Relaxed surfaces of Pb4Zr3TiO12 (Pm)

Miller indices refer to the conventional cell with roughly a = 4.2 Å, b = 11.7 Å, c = 5.9 Å, beta = 91.2°. A slab's termination, or an adsorbate's site, needn't be the most stable one. Unless it was free, the lattice is the bulk crystal's, which may come from another functional.

A (100) slab (36 O, 12 Pb, 3 Ti and 9 Zr atoms), relaxed in r2SCAN with the first 24 atoms held:
60
Lattice="5.8228 0 0 0 11.5909 0 0 0 27.6533" pbc="T T F"
Pb 0.012 0 11.698
Pb 2.996 3.035 11.731
Pb 0.041 5.795 11.711
Pb 2.996 8.556 11.731
O 4.684 4.446 13.331
O 4.684 7.145 13.331
O 4.812 1.397 13.367
O 1.883 1.567 13.361
O 1.91 4.396 13.358
O 1.91 7.194 13.358
O 1.883 10.023 13.361
O 4.812 10.194 13.367
Zr 3.16 0 13.578
Zr 0.272 2.948 13.586
Zr 0.272 8.643 13.586
Ti 3.174 5.795 13.669
O 3.285 5.795 15.45
O 3.384 0 15.587
O 0.432 3.018 15.592
O 0.432 8.573 15.592
Pb 5.761 0 15.91
Pb 2.922 3.035 15.942
Pb 5.79 5.795 15.923
Pb 2.922 8.556 15.942
Pb 3.32 2.84 7.445
Pb 0.413 5.839 7.44
O 4.788 4.359 8.545
O 1.923 4.362 8.561
O 1.923 1.554 8.73
O 4.79 7.071 8.716
O 4.674 1.557 8.771
O 1.823 7.072 8.762
Ti 3.298 5.933 9.148
O 1.832 10.088 9.067
O 4.754 10.134 9.07
Zr 0.388 2.813 9.239
Zr 0.357 8.768 9.322
Zr 3.265 11.457 9.327
O 3.372 5.806 10.863
O 0.469 2.957 11.142
O 3.403 0.066 11.235
O 0.449 8.534 11.228
O 4.633 1.512 17.305
O 1.736 7.104 17.342
O 1.692 1.439 17.446
O 4.492 7.27 17.433
O 1.852 4.31 17.545
O 4.65 4.509 17.491
O 4.898 10.3 17.567
O 2.045 9.861 17.662
Zr 3.148 0.059 17.873
Zr 0.195 2.932 17.93
Ti 3.083 5.771 17.914
Zr 0.212 8.617 17.87
O 2.979 6.14 19.588
O 3.473 0.19 19.787
O 5.78 2.454 19.78
O 0.588 8.457 19.76
Pb 2.738 8.34 19.976
Pb 5.358 0.605 20.711
